Relaxed structures: Cmcm CrB(111) on Fm-3m Cu(111)

4 cells of CrB(111) on 12 of Cu(111), with [11-2] along [10-1]; the film is strained by +0.9% and −0.7% in the plane and +0.2% along its normal. The learned potential PET-MAD placed the film on the substrate, for up to three pairs of terminations. DFT then relaxed up to 6 Å on each side of the interface, with the rest of the substrate held and the rest of the film rigid, and the same atoms of each slab alone.

The interface (48 B, 48 Cr and 72 Cu atoms), relaxed in r2SCAN+rVV10:
168
Lattice="-5.0479 0 0 0 -13.1148 0 0 0 35.84" pbc="T T F"
Cu -3.785 -12.391 6.642
Cu -1.261 -12.391 6.642
Cu -5.047 -10.205 6.642
Cu -2.523 -10.205 6.642
Cu -3.785 -8.019 6.642
Cu -1.261 -8.019 6.642
Cu -5.047 -5.834 6.642
Cu -2.523 -5.834 6.642
Cu -3.785 -3.648 6.642
Cu -1.261 -3.648 6.642
Cu -5.047 -1.462 6.642
Cu -2.523 -1.462 6.642
Cu -2.524 -11.663 8.669
Cu 0 -11.663 8.669
Cu -3.786 -9.477 8.669
Cu -1.262 -9.477 8.669
Cu -2.524 -7.291 8.669
Cu 0 -7.291 8.669
Cu -3.786 -5.106 8.669
Cu -1.262 -5.106 8.669
Cu -2.524 -2.92 8.669
Cu 0 -2.92 8.669
Cu -3.786 -0.734 8.669
Cu -1.262 -0.734 8.669
Cu -5.043 -13.113 10.702
Cu -2.519 -13.113 10.702
Cu -3.781 -10.927 10.702
Cu -1.257 -10.927 10.702
Cu -5.043 -8.741 10.702
Cu -2.519 -8.741 10.702
Cu -3.781 -6.555 10.702
Cu -1.257 -6.555 10.702
Cu -5.043 -4.369 10.702
Cu -2.519 -4.369 10.702
Cu -3.781 -2.184 10.702
Cu -1.257 -2.184 10.702
Cu -3.788 -12.389 12.729
Cu -2.509 -10.187 12.748
Cu -0.001 -5.829 12.749
Cu -3.779 -3.636 12.747
Cu -1.268 -3.643 12.745
Cu -5.038 -1.447 12.744
Cu -1.25 -12.385 12.753
Cu -5.037 -10.194 12.764
Cu -3.794 -8.011 12.785
Cu -1.273 -8.004 12.772
Cu -2.524 -5.846 12.757
Cu -2.513 -1.449 12.763
Cu -2.548 -11.685 14.734
Cu -5.03 -11.682 14.81
Cu -3.736 -9.508 14.834
Cu -1.234 -9.458 14.825
Cu -0.043 -7.277 14.841
Cu -3.775 -5.103 14.771
Cu -1.278 -5.112 14.787
Cu -2.525 -2.899 14.835
Cu -0.021 -2.895 14.761
Cu -3.777 -0.736 14.817
Cu -1.229 -0.748 14.835
Cu -2.571 -7.321 14.902
Cu -1.346 -11.006 16.7
Cu -5.046 -4.299 16.713
Cu -4.902 -8.751 16.837
Cu -2.538 -4.32 16.842
Cu -2.469 -0.016 16.797
Cu -3.822 -10.984 16.945
Cu -3.944 -6.453 16.894
Cu -1.412 -6.481 16.918
Cu -3.881 -2.196 16.854
Cu -4.995 -0.012 16.948
Cu -2.375 -8.81 17.07
Cu -1.395 -2.165 17.08
B -2.534 -11.954 18.571
B -2.553 -5.519 18.587
B -5.035 -2.178 18.637
B -0.016 -8.706 18.799
Cr -0.88 -4.203 18.947
Cr -0.799 -10.689 18.977
Cr -3.364 -7.485 19.027
Cr -3.357 -0.876 18.963
B -4.188 -12.063 19.182
B -4.191 -5.523 19.209
Cr -3.427 -3.522 19.243
Cr -3.43 -10.025 19.302
B -1.667 -8.785 19.27
Cr -0.882 -6.783 19.339
B -1.648 -2.239 19.26
Cr -0.937 -0.221 19.281
B -1.751 -3.437 20.632
B -4.276 -0.143 20.633
B -1.744 -9.988 20.663
B -4.26 -6.698 20.678
Cr -2.535 -12.009 20.793
Cr -2.532 -5.465 20.81
Cr -0.015 -2.181 20.809
Cr -0.004 -8.742 20.884
Cr -0.032 -11.338 21.199
Cr -2.55 -8.054 21.221
Cr -0.032 -4.776 21.197
Cr -2.562 -1.5 21.191
B -3.346 -10.065 21.387
B -0.819 -6.779 21.405
B -3.354 -3.503 21.36
B -0.829 -0.222 21.37
B -3.401 -11.322 22.632
B -3.403 -4.755 22.626
B -0.882 -1.48 22.625
B -0.88 -8.032 22.656
Cr -1.674 -10.04 22.79
Cr -4.195 -6.756 22.797
Cr -1.675 -3.479 22.775
Cr -4.2 -0.202 22.775
Cr -1.698 -12.648 23.21
Cr -4.222 -9.37 23.21
Cr -1.698 -6.091 23.21
Cr -4.222 -2.812 23.21
B -5.014 -11.377 23.367
B -2.49 -8.098 23.367
B -5.014 -4.82 23.367
B -2.49 -1.541 23.367
B -0.027 -12.64 24.622
B -2.551 -9.361 24.622
B -0.027 -6.082 24.622
B -2.551 -2.804 24.622
Cr -3.345 -11.367 24.782
Cr -0.821 -8.089 24.782
Cr -3.345 -4.81 24.782
Cr -0.821 -1.532 24.782
Cr -0.85 -10.69 25.182
Cr -3.373 -7.411 25.182
Cr -0.85 -4.133 25.182
Cr -3.373 -0.854 25.182
B -1.638 -12.698 25.338
B -4.162 -9.42 25.338
B -1.638 -6.141 25.338
B -4.162 -2.862 25.338
B -4.226 -10.669 26.596
B -1.702 -7.39 26.596
B -4.226 -4.111 26.596
B -1.702 -0.833 26.596
Cr -5.01 -12.69 26.795
Cr -2.486 -9.411 26.795
Cr -5.01 -6.132 26.795
Cr -2.486 -2.853 26.795
Cr -2.518 -11.993 27.118
Cr -5.042 -8.715 27.118
Cr -2.518 -5.436 27.118
Cr -5.042 -2.158 27.118
B -0.781 -10.76 27.31
B -3.305 -7.481 27.31
B -0.781 -4.203 27.31
B -3.305 -0.924 27.31
Cr -4.146 -10.693 28.674
Cr -1.622 -7.414 28.674
Cr -4.146 -4.135 28.674
Cr -1.622 -0.857 28.674
B -0.875 -11.941 28.797
B -3.399 -8.662 28.797
B -0.875 -5.384 28.797
B -3.399 -2.105 28.797
Cr -1.667 -9.987 28.962
Cr -4.191 -6.709 28.962
Cr -1.667 -3.43 28.962
Cr -4.191 -0.151 28.962
B -2.53 -11.987 29.272
B -0.006 -8.709 29.272
B -2.53 -5.43 29.272
B -0.006 -2.151 29.272

The strained slab of Cmcm CrB(111) alone (48 B and 48 Cr atoms), relaxed in r2SCAN+rVV10:
96
Lattice="-5.0479 0 0 0 -13.1148 0 0 0 24" pbc="T T F"
B -2.51 -12.036 6.695
B -5.034 -8.758 6.695
B -2.51 -5.479 6.695
B -5.034 -2.2 6.695
Cr -0.836 -10.766 7.032
Cr -3.36 -7.487 7.032
Cr -0.836 -4.209 7.032
Cr -3.36 -0.93 7.032
B -4.171 -12.093 7.14
B -1.647 -8.815 7.14
B -4.171 -5.536 7.14
B -1.647 -2.257 7.14
Cr -3.417 -10.078 7.296
Cr -0.893 -6.799 7.296
Cr -3.417 -3.52 7.296
Cr -0.893 -0.241 7.296
B -1.749 -9.99 8.655
B -4.273 -6.711 8.655
B -1.749 -3.433 8.654
B -4.273 -0.154 8.655
Cr -2.535 -12.037 8.866
Cr -0.012 -8.759 8.866
Cr -2.535 -5.48 8.866
Cr -0.012 -2.201 8.866
Cr -0.037 -11.337 9.175
Cr -2.561 -8.058 9.175
Cr -0.037 -4.78 9.175
Cr -2.561 -1.501 9.175
B -3.352 -10.07 9.385
B -0.828 -6.792 9.385
B -3.352 -3.513 9.385
B -0.828 -0.234 9.385
B -3.412 -11.321 10.645
B -0.888 -8.042 10.645
B -3.412 -4.764 10.645
B -0.888 -1.485 10.645
Cr -1.68 -10.044 10.788
Cr -4.204 -6.766 10.788
Cr -1.68 -3.487 10.788
Cr -4.204 -0.208 10.788
Cr -1.707 -12.658 11.217
Cr -4.231 -9.379 11.217
Cr -1.707 -6.101 11.217
Cr -4.231 -2.822 11.217
B -5.022 -11.387 11.375
B -2.499 -8.108 11.375
B -5.022 -4.829 11.375
B -2.499 -1.551 11.375
B -0.036 -12.649 12.63
B -2.56 -9.371 12.63
B -0.036 -6.092 12.63
B -2.56 -2.813 12.63
Cr -3.354 -11.377 12.79
Cr -0.83 -8.099 12.79
Cr -3.354 -4.82 12.79
Cr -0.83 -1.541 12.79
Cr -0.858 -10.7 13.19
Cr -3.382 -7.421 13.19
Cr -0.858 -4.142 13.19
Cr -3.382 -0.864 13.19
B -1.646 -12.708 13.346
B -4.17 -9.429 13.346
B -1.646 -6.151 13.346
B -4.17 -2.872 13.346
B -4.235 -10.678 14.604
B -1.711 -7.4 14.604
B -4.235 -4.121 14.604
B -1.711 -0.842 14.604
Cr -5.018 -12.699 14.802
Cr -2.494 -9.421 14.802
Cr -5.018 -6.142 14.802
Cr -2.494 -2.863 14.802
Cr -2.527 -12.003 15.126
Cr -0.003 -8.725 15.126
Cr -2.527 -5.446 15.126
Cr -0.003 -2.167 15.126
B -0.79 -10.77 15.318
B -3.314 -7.491 15.318
B -0.79 -4.213 15.318
B -3.314 -0.934 15.318
Cr -4.154 -10.702 16.682
Cr -1.63 -7.424 16.682
Cr -4.154 -4.145 16.682
Cr -1.63 -0.866 16.682
B -0.884 -11.951 16.805
B -3.408 -8.672 16.805
B -0.884 -5.393 16.805
B -3.408 -2.115 16.805
Cr -1.676 -9.997 16.97
Cr -4.2 -6.718 16.97
Cr -1.676 -3.44 16.97
Cr -4.2 -0.161 16.97
B -2.538 -11.997 17.279
B -0.014 -8.718 17.279
B -2.538 -5.44 17.279
B -0.014 -2.161 17.279
